Relaxed structures: Ca3Pt on amorphous ZrO2

The learned potential PET-MAD made the oxide and the electrode by melting and quenching. DFT then relaxed the atoms toward forces of 0.1 eV/Å.

A periodic stack of oxide and electrode (Ca25O84Pt8Zr42), relaxed in r2SCAN:
159
Lattice="10.5 0 0 0 10.5 0 0 0 24.2766" pbc="T T T"
O 4.293 2.798 0.057
O 5.006 9.975 0.121
O 9.486 4.14 0.246
O 1.068 0.414 0.281
Zr 8.196 2.433 0.291
Zr 1.903 5.481 0.288
Zr 4.444 8.048 0.281
Zr 2.357 2.034 0.521
O 8.906 0.504 0.73
O 6.459 1.38 0.713
O 6.979 8.225 0.806
O 6.951 4.135 0.876
O 5.181 6.051 0.916
O 2.801 7.062 1.231
O 8.404 6.337 1.434
O 2.609 3.991 1.512
Zr 5.051 3.903 1.569
O 3.555 0.845 1.792
O 0.595 5.749 1.985
O 9.598 8.825 1.95
Zr 5.501 0.201 2.071
Zr 10.336 0.469 2.134
O 8.993 2.575 2.305
Zr 9.32 4.728 2.275
O 4.672 8.647 2.328
O 1.307 1.862 2.436
O 5.553 2.408 2.831
Zr 7.775 7.863 2.822
O 1.388 9.685 2.945
Zr 0.648 7.744 3.012
Zr 4.289 6.818 3.147
O 7.11 9.858 3.106
O 6.364 6.453 3.231
O 4.22 4.761 3.285
Zr 2.686 0.67 3.619
Zr 2.082 4.27 3.713
O 2.247 6.647 3.888
O 9.441 6.955 3.879
O 0.047 4.018 4.04
O 7.89 4.38 4.046
O 9.753 0.738 4.096
O 4.724 0.303 4.224
O 3.077 2.581 4.241
Zr 8.81 2.538 4.487
Zr 5.153 2.576 4.828
O 7.337 8.002 4.978
O 7.036 1.63 5.08
Zr 6.746 5.766 5.131
O 4.578 6.906 5.158
Zr 6.723 10.018 5.161
O 2.057 0.237 5.647
O 2.292 4.762 5.71
O 5.607 4.273 5.861
Zr 9.338 7.896 5.943
Zr 0.036 0.239 5.971
Zr 2.624 6.891 6.009
O 8.488 9.94 6.228
O 9.778 2.358 6.305
Ca 10.464 4.729 6.29
O 8.291 5.916 6.471
O 4.31 1.917 6.597
O 0.588 6.89 6.626
O 5.649 9.875 6.879
Zr 3.698 0.024 6.952
O 3.068 8.477 7.241
Ca 3.91 3.987 7.454
Ca 1.03 8.517 8.329
Ca 7.441 9.989 8.332
Ca 7.636 5.791 8.669
Ca 10.141 2.226 8.794
Ca 4.268 7.776 9.21
Ca 1.783 5.287 10.071
Pt 4.766 5.19 10.454
Ca 6.312 2.725 10.576
Pt 9.033 4.21 10.599
Ca 2.523 0.427 10.797
Pt 1.806 8.045 11.043
Ca 9.482 8.468 11.082
Pt 0.981 2.908 11.38
Ca 7.032 5.804 12.191
Ca 9.16 1.781 12.292
Ca 6.399 9.554 12.338
Ca 3.542 3.451 12.92
Ca 10.403 5.456 12.927
Ca 3.679 6.907 12.87
Pt 6.331 1.621 13.446
Pt 1.608 1.321 13.518
Pt 8.669 7.992 13.809
Ca 0.957 9.062 13.801
Pt 1.948 5.345 14.691
Ca 4.081 0.379 14.896
Ca 8.366 0.214 15.218
Ca 7.125 3.664 15.237
Ca 0.897 2.823 15.791
Ca 6.838 7.567 16.004
Ca 10.176 6.573 16.356
O 8.273 2.398 16.815
Ca 3.216 6.601 16.776
O 5.725 3.349 16.95
O 7.635 10.239 17.297
Zr 6.446 1.527 17.696
O 5.429 6.493 17.742
O 8.546 7.604 17.689
O 3.134 4.666 18.01
O 0.644 2.784 18.136
O 1.267 6.77 18.117
O 9.769 5.017 18.273
O 0.415 9.934 18.39
Zr 5.127 4.54 18.46
Zr 8.907 3.071 18.633
Zr 8.886 9.545 18.697
O 5.2 10.367 18.713
Zr 1.356 4.713 18.928
Zr 5.258 8.31 18.925
O 7.214 4.653 19.228
Zr 8.475 6.297 19.321
Zr 1.45 8.434 19.298
O 9.421 1.202 19.388
O 5.564 2.449 19.362
O 3.434 7.752 19.392
Zr 1.048 1.299 19.657
O 6.972 7.61 19.938
O 2.535 10.356 19.893
O 2.807 2.442 19.959
O 9.841 7.992 19.952
Zr 4.291 0.993 20.198
O 7.792 10.019 20.305
O 4.781 4.915 20.561
O 2.234 5.494 20.591
O 8.477 3.062 20.772
O 0.747 3.398 20.776
O 9.471 5.608 21.019
Zr 6.458 3.706 21.204
O 1.542 8.081 21.295
O 0.296 0.4 21.416
Zr 8.684 1.086 21.447
Zr 3.556 7.059 21.524
Zr 2.915 3.827 21.648
O 5.295 10.42 21.618
O 4.655 2.616 21.744
Zr 6.636 8.728 21.666
Zr 10.18 7.311 21.96
Zr 10.093 4.033 22.381
O 7.142 4.945 22.545
O 7.004 2.128 22.564
O 5.486 7.393 22.821
O 8.223 7.554 22.773
Zr 1.619 9.99 22.812
O 7.773 10.154 22.788
O 3.002 0.971 22.979
O 9.543 2.165 22.996
O 3.293 5.549 22.952
O 0.439 5.881 23.142
O 3.093 8.493 23.07
Zr 5.251 1.207 23.295
O 1.62 3.522 23.314
O 10.491 8.758 23.407
Zr 7.003 6.097 24.192
Zr 8.663 9.111 24.269

A periodic stack of oxide and electrode (Ca25O84Pt8Zr42), relaxed in r2SCAN:
159
Lattice="10.5 0 0 0 10.5 0 0 0 24.1941" pbc="T T T"
Zr 6.397 5.374 0.135
Zr 3.108 7.271 0.253
Zr 8.202 8.743 0.343
O 4.187 8.981 0.535
O 1.962 0.207 0.609
O 8.144 1.503 0.799
Zr 8.939 3.564 0.787
O 6.792 7.338 0.838
O 0.412 2.319 1.01
O 4.548 6.058 0.988
O 1.333 8.012 0.968
Zr 6.051 2.076 1.194
O 0.296 4.764 1.19
O 9.9 10.067 1.279
O 9.238 7.545 1.504
O 4.556 0.775 1.726
O 5.588 3.99 1.704
O 7.883 5.092 1.853
O 2.553 3.669 2.017
O 7.238 9.702 1.957
Zr 0.375 6.487 2.135
Zr 1.302 9.662 2.233
Zr 5.189 9.431 2.281
O 2.518 6.46 2.575
Zr 8.773 0.783 2.666
Zr 3.992 4.877 2.698
O 9.212 2.844 2.887
Zr 7.611 6.905 2.857
Zr 0.985 2.784 3.089
O 6.85 1.66 3.189
O 0.39 0.726 3.446
Zr 7.134 3.776 3.406
O 5.577 7.694 3.397
O 3.074 9.419 3.396
O 9.547 6.186 3.608
O 0.76 8.168 3.7
O 5.052 3.619 4.048
O 2.602 2.092 4.29
O 5.4 10.233 4.327
O 7.064 5.617 4.43
O 0.641 4.128 4.488
Zr 2.722 7.345 4.529
O 8.048 8.18 4.509
O 8.609 0.466 4.711
O 3.558 5.493 4.721
Zr 3.417 0.457 4.936
Zr 9.886 7.411 5.191
Zr 6.767 1.172 5.336
Zr 6.097 8.381 5.341
O 7.356 3.196 5.493
Zr 10.297 0.518 5.906
Zr 4.109 3.741 5.862
O 1.342 6.882 5.929
O 4.047 8.121 5.907
O 4.718 1.669 6.147
O 1.891 10.44 6.126
Zr 0.455 4.32 6.426
Zr 7.323 5.08 6.443
O 9.34 5.811 6.404
O 10.007 9.051 6.497
O 6.545 9.949 6.594
O 0.036 2.345 6.799
O 6.726 7.13 6.848
O 2.377 3.864 6.907
O 5.352 4.715 7.13
Ca 1.575 8.638 7.533
Ca 8.177 9.021 7.937
Ca 4.749 6.923 7.957
Ca 5.54 0.567 8.348
Ca 1.916 2.188 8.529
Ca 8.931 2.192 8.766
Ca 9.082 5.585 9.608
Ca 5.773 4.178 9.669
Pt 4.14 1.96 10.266
Pt 7.831 0.011 10.372
Pt 0.224 3.545 10.602
Ca 2.209 5.502 10.58
Pt 4.535 6.899 10.937
Ca 3.588 9.683 10.959
Ca 10.372 9.241 11.186
Ca 6.904 8.137 11.667
Pt 7.766 3.931 11.759
Ca 2.353 2.288 12.301
Ca 6.092 1.377 12.352
Ca 9.453 1.667 12.488
Ca 9.994 5.27 13.024
Ca 5.243 4.987 13.121
Ca 2.637 7.732 13.392
Pt 1.172 10.447 13.616
Pt 2.29 4.864 13.69
Pt 3.859 10.477 13.952
Ca 5.658 8.571 15.444
Ca 1.463 2.601 15.473
Ca 9.416 9.842 15.658
Ca 8.271 3.478 15.88
Ca 5.173 1.521 16.041
Ca 2.185 5.736 16.418
Ca 2.751 10.078 16.655
O 2.708 7.848 17.228
O 8.511 5.162 17.343
O 0.555 9.758 17.273
O 1.257 3.842 17.361
O 5.738 7.411 17.419
O 5.062 10.175 17.433
O 0.348 6.412 17.803
O 8.523 0.012 17.889
O 9.238 2.645 17.992
O 3.512 5.343 18.213
Zr 10.164 4.548 18.405
Zr 7.069 6.124 18.386
Zr 1.002 8.13 18.397
Zr 6.828 9.418 18.458
Zr 10.252 0.719 18.618
Zr 4.091 7.343 18.691
Zr 2.716 3.657 19.017
O 6.553 4.093 19.06
O 2.722 9.831 19.194
O 6.375 0.89 19.338
Zr 7.699 2.415 19.43
Zr 4.356 0.589 19.495
O 1.18 2.043 19.618
O 4.236 2.574 19.934
O 5.414 6.22 19.858
O 5.144 8.848 19.913
O 0.222 9.393 19.878
O 1.091 4.648 19.965
O 2.314 7.384 19.96
O 8.041 6.328 20.263
O 9.148 4.008 20.375
O 7.761 9.241 20.399
O 9.227 1.316 20.514
Zr 5.388 4.293 20.787
O 3.396 4.697 20.959
Zr 6.556 7.636 20.954
Zr 2.225 9.253 21.147
Zr 0.183 2.822 21.202
O 6.747 2.76 21.304
O 0.071 7.151 21.544
Zr 9.439 9.042 21.488
Zr 1.926 5.93 21.586
O 3.578 0.104 21.736
Zr 9.164 5.686 21.859
O 5.967 5.614 22.346
O 0.455 4.575 22.403
O 2.85 7.738 22.441
O 0.699 9.898 22.373
O 8.189 7.752 22.601
Zr 7.525 1.615 22.738
O 1.431 2.074 22.739
O 9.415 2.413 22.989
O 8.721 10.28 23.045
O 5.886 0.765 23.588
O 8.483 5.226 23.617
O 2.474 5.469 23.581
Zr 3.767 0.632 23.796
Zr 0.088 0.775 23.811
O 6.928 3.3 23.873
O 3.708 2.588 24.009
Zr 1.854 3.594 24.143
